Relaxed structures: amorphous Si46Y25Al23B6 oxynitride with 30% N

A learned potential made each cell by melting and quenching, and DFT then relaxed it at 0 K.

A cell of the glass, with its volume free (Al9B3N18O42Si18Y10), relaxed in r2SCAN+rVV10:
100
Lattice="10.6922 0 0 0 10.6922 0 0 0 10.6922" pbc="T T T"
N 8.746 9.174 0.067
Al 6.505 7.94 0.282
O 2.74 7.377 0.469
O 3.98 10.122 0.506
O 0.09 7.426 0.579
O 5.182 6.802 0.724
N 9.79 1.384 0.788
O 4.574 3.479 0.835
O 7.922 6.955 0.889
Si 6.166 3.661 1.05
Y 10.154 3.619 1.145
Si 9.312 7.963 1.099
Y 7.85 0.304 1.251
B 0.165 0.777 1.266
O 6.276 9.32 1.427
Y 3.086 1.761 1.505
Si 3.89 7.155 1.644
O 6.877 2.262 1.662
N 1.308 0.262 1.771
Si 4.795 9.85 1.91
O 9.596 5.426 2.316
O 1.175 3.213 2.418
O 3.358 5.832 2.385
Al 7.883 5.908 2.402
N 6.658 4.532 2.455
O 4.227 8.426 2.615
N 9.524 8.306 2.699
N 4.617 0.507 2.821
Si 7.279 3.007 3.123
O 1.697 8.534 3.065
O 8.007 0.343 3.349
Y 0.657 6.653 3.268
Si 1.249 10.093 3.255
O 8.881 3 3.394
N 3.345 2.635 3.704
O 7.357 7.001 3.705
Si 1.777 3.258 3.899
Si 8.632 7.924 4.046
Si 3.83 1.053 4.215
Y 4.645 4.617 4.237
O 6.28 2.635 4.3
N 10.622 10.53 4.253
N 2.485 10.677 4.434
O 1.667 4.807 4.493
Si 8.976 0.022 4.588
O 9.68 6.789 4.79
Y 3.341 8.371 4.832
Al 9.756 2.741 4.943
O 8.346 9.159 5.128
N 0.905 2.554 5.249
O 4.223 6.471 5.22
Al 1.078 0.644 5.448
O 1.394 7.451 5.372
O 4.48 1.112 5.739
O 6.392 4.795 5.716
N 8.948 1.288 5.806
O 9.219 4.241 5.805
Si 9.593 5.809 6.079
O 5.019 9.274 6.099
Y 7.086 2.73 6.298
Al 1.604 4.101 6.286
N 3.447 4.177 6.531
B 1.473 6.829 6.568
O 8.276 6.57 6.786
N 0.41 5.784 6.931
Si 4.737 10.679 6.892
Si 6.893 5.663 6.958
Al 4.05 6.027 6.983
O 1.019 0.01 7.058
Y 6.969 8.706 7.173
O 2.605 6.996 7.321
O 5.779 6.743 7.362
O 6.331 0.257 7.487
N 5.524 2.613 7.909
Si 4.189 3.563 7.936
Y 9.77 0.832 7.962
O 0.988 3.474 8.025
O 7.422 4.562 7.989
N 8.857 9.533 8.152
N 3.786 10.45 8.265
Al 1.981 10.296 8.489
Si 6.455 1.497 8.713
N 8.038 2.125 8.707
Al 0.226 5.037 8.697
O 4.322 5.075 8.691
O 3.26 2.748 9.042
Si 8.116 3.769 9.246
O 1.208 1.068 9.315
Si 1.675 2.599 9.251
O 6.036 8.685 9.433
O 1.394 8.866 9.356
B 8.848 9.293 9.437
O 1.385 6.043 9.593
N 9.587 4.389 9.688
Al 4.9 10.056 9.687
O 6.057 0.718 10.072
Si 1.37 7.56 10.26
O 6.986 4.029 10.426
Y 3.283 5.022 10.557
O 1.552 3.411 10.655

A cell of the glass, with its volume free (Al10B2N18O42Si18Y10), relaxed in r2SCAN+rVV10:
100
Lattice="10.7029 0 0 0 10.7029 0 0 0 10.7029" pbc="T T T"
Al 5.754 3.725 0.212
Si 1.145 8.824 0.279
B 9.785 10.213 0.268
O 1.298 7.241 0.478
Al 0.245 1.74 0.646
O 7.035 7.492 0.61
N 10.221 9.057 0.708
Si 2.978 3.058 1.021
O 7.262 3.184 1.03
O 9.756 4.755 0.998
N 2.038 1.585 1.243
Si 5.685 6.645 1.153
O 2.282 9.524 1.185
Si 3.092 0.252 1.337
O 4.275 7.501 1.289
O 4.616 3 1.383
Y 9.986 6.921 1.557
N 2.272 4.386 1.744
Al 8.812 3.575 1.789
O 9.827 2.112 1.989
O 5.997 5.909 2.638
Al 3.954 8.572 2.756
N 3.863 10.495 2.818
Y 6.182 3.245 3.132
Si 1.49 4.499 3.219
N 0.494 5.847 3.216
O 8.365 4.146 3.354
N 10.596 8.255 3.416
O 5.55 8.258 3.451
N 6.492 1.034 3.636
Al 10.333 1.851 3.681
O 0.454 0.295 3.816
O 2.637 7.894 3.836
O 8.69 9.993 3.83
Si 4.851 0.702 3.927
O 4.212 2.282 3.909
O 0.535 3.314 3.896
Si 1.089 7.236 3.995
Si 6.036 6.838 4.069
Si 10.231 9.648 4.226
O 2.63 4.664 4.473
Si 7.69 0.33 4.577
O 7.571 6.901 4.686
Y 9.364 5.426 4.751
O 8.899 1.597 4.852
O 6.034 4.453 4.875
Al 3.218 3.121 5.055
Y 2.312 10.459 5.239
N 4.493 0.154 5.518
O 5.142 6.898 5.501
O 2.15 1.92 5.691
N 0.945 6.766 5.686
N 10.679 9.521 5.907
N 7.132 10.305 6.034
Si 5.744 3.914 6.347
Y 3.188 6.147 6.264
O 8.881 3.988 6.37
O 6.082 2.285 6.502
Al 9.151 2.268 6.512
O 4.063 3.836 6.483
Y 6.875 8.052 6.527
Si 5.787 0.552 6.575
Si 0.685 8.145 6.573
O 0.081 1.724 6.85
B 1.502 1.811 6.992
O 2.261 8.628 7.055
O 8.604 6.535 7.409
N 6.281 4.93 7.567
N 2.058 0.512 7.689
Al 8.068 4.795 7.728
O 8.521 1.269 7.8
O 1.839 3.032 7.761
O 10.668 7.991 8.035
Y 10.265 10.666 8.068
N 5.384 0.497 8.214
Y 4.055 2.331 8.333
Si 2.49 9.735 8.32
O 3.682 6.105 8.403
Si 9.334 7.338 8.637
Al 5.388 5.932 8.815
O 6.197 7.558 8.752
O 8.418 8.647 9.037
O 3.86 9.212 9.013
O 8.674 3.987 9.112
Si 1.542 3.603 9.248
O 0.952 5.12 9.254
O 5.801 2.824 9.475
O 1.337 9.485 9.484
Y 7.438 1.451 9.614
Si 4.975 10.307 9.579
O 9.5 6.463 9.935
Si 6.984 8.442 9.935
N 3.013 3.48 10.04
Al 10.005 4.695 9.976
O 0.285 2.939 10.056
N 6.443 9.95 10.292
N 9.681 0.679 10.366
Y 2.89 5.865 10.617
O 4.046 0.447 10.674
N 5.356 5.492 10.652

A cell of the glass, with its volume free (Al8B2N18O41Si19Y10), relaxed in r2SCAN+rVV10:
98
Lattice="10.6114 0 0 0 10.6114 0 0 0 10.6114" pbc="T T T"
Si 9.74 5.155 0.355
O 6.733 3.008 0.563
Y 4.603 7.178 0.573
O 0.76 9.514 0.585
Y 2.856 10.232 0.728
O 2.448 2.152 0.887
N 7.341 7.553 0.86
Si 5.489 4.063 0.974
N 0.616 4.749 1.003
Si 7.934 9.107 1.147
O 2.823 5.989 1.164
O 6.702 10.172 1.332
O 9.617 1.55 1.421
N 8.511 4.937 1.535
N 5.797 5.542 1.586
Si 7.345 6.144 1.862
N 3.894 8.662 1.937
Si 1.388 5.881 1.974
Si 0.279 8.9 2.021
O 4.169 0.807 2.068
O 4.513 3.373 2.118
O 0.504 7.291 2.063
Si 3.374 2.185 2.177
Al 8.858 3.166 2.239
N 9.225 9.533 2.234
Si 9.134 0.653 2.744
N 7.826 1.701 3.138
N 1.453 9.586 3.086
Si 2.976 8.74 3.325
Y 5.657 10.505 3.312
O 10.091 3.456 3.392
O 7.351 6.624 3.459
O 2.726 2.494 3.618
N 1.539 5.354 3.674
O 9.902 0.529 4.191
N 6.891 4.059 4.42
Si 0.274 4.371 4.393
O 3.851 9.687 4.433
O 5.537 1.878 4.467
Si 7.11 2.395 4.511
Y 4.571 3.883 4.455
N 2.757 7.472 4.451
Al 0.692 10.175 4.63
Si 6.896 5.703 4.715
B 2.094 6.265 4.675
O 9.904 5.433 5.149
Al 2.081 2.103 5.189
O 5.276 5.904 5.261
O 6.654 10.1 5.307
O 0.82 3.284 5.548
O 1.636 0.553 5.717
Al 3.473 8.535 5.762
O 10.568 9.201 5.891
O 7.769 1.955 5.996
O 2.02 5.806 6.006
O 3.495 2.607 6.103
N 7.541 6.359 6.173
Y 8.739 10.399 6.255
Si 9.03 5.654 6.484
O 5.123 8.355 6.472
Si 5.971 9.778 6.749
Al 5.84 6.768 6.77
O 8.793 4.129 7.095
N 2.63 8.958 7.255
Al 0.931 9.745 7.336
Si 4.311 2 7.368
Al 7.386 2.976 7.44
N 4.784 0.317 7.514
O 5.541 3.104 7.494
O 9.834 6.625 7.494
Y 10.483 2.829 7.628
Si 2.249 5.536 7.564
O 10.313 0.569 7.66
O 3.808 5.237 7.822
N 7.199 9.468 7.848
O 1.379 4.292 8.121
Si 3.498 9.858 8.356
O 5.862 6.524 8.533
O 1.699 6.671 8.638
O 0.026 8.766 8.627
O 3.303 2.271 8.664
Al 5.3 4.756 8.66
Si 0.132 7.142 8.802
N 7.898 1.857 8.898
O 7.034 4.337 8.949
N 2.198 0.113 9.07
B 2.174 1.502 9.054
Y 7.886 7.539 9.143
O 1.016 2.154 9.419
Y 6.557 0.128 9.611
O 4.38 9.342 9.687
Y 10.236 0.253 9.907
Si 7.793 3.227 9.892
O 9.338 3.764 10.029
N 9.764 6.564 10.029
O 4.576 4.24 10.216
O 8.403 9.582 10.22
Y 2.201 4.035 10.287

A cell of the glass, with its volume free (Al9B3N18O42Si18Y10), relaxed in r2SCAN+rVV10:
100
Lattice="10.5481 0 0 0 10.5481 0 0 0 10.5481" pbc="T T T"
O 1.595 3.444 0.017
O 6.542 5.487 0.05
O 7.757 2.906 0.166
Y 8.703 5.122 0.284
Si 8.506 1.502 0.501
N 10.231 1.52 0.508
B 2.676 9.703 0.486
Y 3.486 2.214 0.573
Si 1.08 5.01 0.592
Y 0.028 7.985 0.681
O 4.774 4.008 0.839
Si 3.252 6.917 0.923
O 2.424 8.389 1.014
O 8.412 7.559 1.091
N 2.575 0.269 1.344
Si 5.645 5.268 1.474
B 0.192 0.629 1.636
O 10.366 4.573 1.611
N 2.165 5.794 1.588
N 6.39 9.901 1.562
O 10.528 9.874 1.552
N 4.803 6.8 1.708
O 8.042 1.312 2.183
Al 7.642 8.729 2.219
O 6.914 4.994 2.446
N 4.441 1.539 2.646
Al 6.122 0.777 2.689
Si 3.386 0.117 2.856
N 0.068 1.243 3.013
O 4.249 9.276 3.021
Si 4.952 7.819 3.103
Si 9.066 0.745 3.43
O 4.303 4.475 3.448
O 6.58 7.789 3.374
O 9.882 6.971 3.498
O 2.019 2.921 3.568
Y 0.704 5.007 3.59
N 8.761 9.607 3.618
Al 3.803 2.826 3.801
Y 7.897 5.995 4.038
Si 1.297 1.545 4.151
O 4.002 7.074 4.2
N 2.446 0.313 4.252
O 6.345 0.812 4.404
Si 9.842 8.396 4.373
O 9.319 4.237 4.565
Si 3.789 5.514 4.586
O 8.73 1.549 4.827
O 0.797 8.719 4.798
O 2.268 5.195 5.064
O 4.09 2.463 5.531
Si 8.566 3.084 5.491
Al 5.798 1.976 5.639
N 6.887 3.499 5.622
O 8.762 8.013 5.581
Al 2.053 9.694 5.648
O 0.88 1.854 5.726
O 5.659 8.789 5.779
Y 7.379 9.947 5.82
N 4.697 5.224 5.954
O 7.371 6.069 6.173
Si 6.288 4.854 6.477
B 4.618 8.58 6.586
N 3.466 9.446 6.849
N 9.21 2.829 7.02
Y 2.469 3.395 6.974
O 0.817 10.026 7.005
O 6.131 1.009 7.054
Al 10.371 1.229 7.114
Al 8.612 7.024 7.146
O 8.929 0.108 7.441
O 0.545 4.673 7.409
O 10.374 7.292 7.354
Si 4.333 5.854 7.496
N 4.648 7.501 7.609
Si 9.634 4.157 7.925
O 2.829 5.4 7.959
Si 0.464 8.725 7.973
N 5.765 5.076 8.119
Y 4.396 0.541 8.185
O 7.854 8.378 8.219
O 8.663 5.454 8.256
Al 1.118 6.143 8.284
O 1.778 7.838 8.388
O 0.924 1.858 8.471
O 3.8 2.599 8.675
Al 3.389 8.371 8.667
Si 8.702 9.779 8.833
N 10.18 9.19 9.333
Y 6.129 7.247 9.356
O 5.595 9.406 9.415
Y 5.929 3.409 9.541
O 9.814 3.565 9.462
O 3.001 9.818 9.699
Si 0.405 2.479 9.885
O 3.807 7.046 9.929
N 7.898 0.215 10.025
N 0.378 5.989 9.98
O 5.368 1.231 10.297
Si 6.269 10.396 10.521

A cell of the glass, with its volume free (Al10B2N18O42Si18Y10), relaxed in r2SCAN+rVV10:
100
Lattice="10.79 0 0 0 10.79 0 0 0 10.79" pbc="T T T"
Al 10.425 7.792 0.438
N 5.146 0.835 0.541
O 7.74 10.258 0.492
N 10.309 5.836 0.664
Y 7.006 8.032 0.692
Al 7.01 1.087 0.828
Al 6.508 3.976 0.907
O 5.814 5.662 0.895
Y 1.915 5.939 0.978
N 10.38 9.526 1.201
O 2.286 3.754 1.327
N 3.442 9.602 1.47
Si 4.161 0.234 1.808
O 7.916 4.349 1.838
O 2.954 1.38 2.129
Al 9.271 5.358 2.119
O 5.706 3.057 2.16
O 8.393 6.905 2.503
O 7.56 0.988 2.576
O 6.371 8.85 2.695
N 2.649 7.135 2.799
Si 10.6 9.332 2.843
Si 2.031 3.684 2.965
Al 2.846 8.884 2.978
O 1.19 5.096 3.197
O 4.901 0.632 3.307
N 10.783 7.59 3.331
Al 4.65 2.483 3.408
O 1.241 10.055 3.389
Al 7.495 10.224 3.403
Y 7.733 2.968 3.485
Al 1.865 0.959 3.592
O 9.597 4.241 3.553
N 0.957 2.539 3.658
Si 1.382 6.661 3.741
N 9.088 9.385 3.697
O 3.44 3.667 3.753
Si 9.116 7.664 3.793
Si 5.652 8.638 4.174
N 3.997 9.103 4.475
Si 10.585 3.403 4.582
O 5.76 2.483 4.831
O 5.766 7.117 4.784
O 3.031 0.816 4.925
N 6.377 10.018 4.908
Si 4.54 10.731 4.947
O 9.524 2.175 5.137
O 6.945 4.431 5.132
O 8.629 6.862 5.121
O 1.608 6.686 5.344
Al 7.084 6.159 5.469
B 6.059 3.507 5.664
O 0.113 4.298 5.855
Y 3.577 7.306 6.065
O 4.757 0.281 6.551
Si 9.424 1.62 6.704
O 9.323 10.734 6.732
O 5.629 3.591 6.962
Y 0.219 6.132 7.01
O 1.179 10.206 7.107
Y 6.925 10.572 7.074
O 7.964 2.11 7.231
O 6.638 6.039 7.159
Y 2.762 0.815 7.449
O 4.969 8.148 7.516
N 10.137 8.156 7.541
O 3.569 5.168 7.648
Si 10.506 9.763 7.569
O 10.622 1.983 7.701
O 2.247 7.264 7.88
Si 6.251 7.366 8.02
O 7.554 8.337 7.966
Si 4.502 3.885 8.116
O 3.553 2.647 8.386
Y 7.603 3.92 8.582
N 9.14 5.871 8.727
Si 8.997 7.636 8.657
Si 2.526 5.942 8.792
O 6.395 0.37 9
O 10.275 10.36 9.144
N 1.075 5.168 9.157
O 3.753 10.625 9.212
Al 0.009 1.334 9.355
N 5.376 4.205 9.542
O 6.229 6.775 9.545
O 1.678 1.369 9.646
O 9.616 3.569 9.903
Si 10.282 5.138 9.858
Si 5.235 10.593 9.92
N 3.544 6.308 10.13
Si 5.116 5.739 10.226
N 8.981 8.325 10.216
Y 3.085 8.721 10.177
O 5.391 9.03 10.355
B 8.888 2.45 10.583
N 9.602 1.244 10.734
Y 3.182 2.318 10.652
N 7.475 2.666 10.696
O 1.291 7.764 10.721
Si 9.356 10.203 10.763

A cell of the glass, with its volume free (Al9B2N17O42Si18Y10), relaxed in r2SCAN+rVV10:
98
Lattice="10.8629 0 0 0 10.8629 0 0 0 10.8629" pbc="T T T"
O 7.425 7.379 0.138
N 4.529 7.393 0.352
Si 5.866 8.299 0.504
O 8.408 0.166 0.639
O 0.715 0.295 0.584
O 6.469 1.729 0.57
O 8.128 3.704 0.731
Si 6.793 0.122 0.832
Al 0.276 1.996 0.78
O 5.583 4.167 1.106
Si 9.15 4.986 1.074
O 1.962 2.466 1.223
O 2.463 9.458 1.176
Si 6.709 3.12 1.47
N 10.665 4.375 1.497
B 7.554 7.072 1.567
O 2.649 5.275 1.693
Si 1.3 10.323 1.871
Y 4.859 5.887 2.004
N 8.33 6.086 2.103
O 6.524 7.869 2.068
O 10.09 1.936 2.215
O 6.622 10.674 2.439
O 0.807 6.933 2.616
N 0.016 9.613 2.734
Y 8.999 0.048 2.807
Si 2.313 2.23 2.83
Si 10.486 3.417 2.884
O 1.929 0.585 2.986
O 6.884 2.763 3.026
Si 2.118 6.063 2.983
O 3.368 7.091 3.283
O 3.711 2.734 3.39
Si 0.376 8.195 3.575
O 4.019 9.54 3.586
N 1.042 2.979 3.82
Al 5.576 10.242 3.777
O 9.328 3.966 3.873
O 5.987 5.625 4.116
O 2.074 5.339 4.437
Y 8.22 5.807 4.399
O 9.924 7.657 4.411
Si 3.269 8.361 4.375
O 9.626 0.662 4.72
Y 5.481 3.032 4.717
N 1.607 8.586 4.723
O 5.2 0.731 4.834
O 6.517 9.218 4.826
Si 1.51 3.991 5.145
Y 0.778 10.751 5.183
Al 5.258 6.281 5.61
Y 9.45 2.574 5.671
N 4.205 7.846 5.73
O 0.118 4.348 5.896
O 7.397 3.456 6.154
O 4.75 4.727 6.188
Al 10.303 7.696 6.152
Si 5.719 8.707 6.158
Si 4.538 0.473 6.342
N 2.812 0.498 6.392
N 2.53 3.4 6.401
N 9.126 6.224 6.537
N 6.522 7.251 6.616
O 0.427 1.717 6.704
O 10.271 9.382 6.695
O 5.066 1.972 6.849
Si 2.053 1.853 7.052
O 0.688 6.932 7.1
N 5.343 10.032 7.179
Si 3.591 4.454 7.31
Al 10.676 5.397 7.28
B 7.757 3.244 7.497
Si 7.871 6.807 7.488
Y 2.565 7.847 7.755
N 9.109 3.084 7.879
O 3.076 5.836 7.875
Al 9.177 9.609 8.031
O 8.624 0.229 8.51
Si 5.185 2.377 8.456
Al -0.001 2.813 8.494
O 6.764 2.91 8.5
O 4.202 3.663 8.591
N 8.616 7.994 8.612
O 1.763 1.996 8.678
O 0.471 4.536 8.674
O 7.525 5.803 8.789
Al 4.999 10.184 9.047
N 3.309 9.448 9.318
N 4.711 1.099 9.362
Y 8.334 1.844 9.801
Si 8.373 6.797 9.769
Y 2.703 0.583 10.141
O 10.437 2.354 10.136
O 1.777 7.234 10.104
O 9.508 5.922 10.565
Y 1.263 5.306 10.654
N 6.01 9.837 10.717
Al 3.005 8.322 10.758
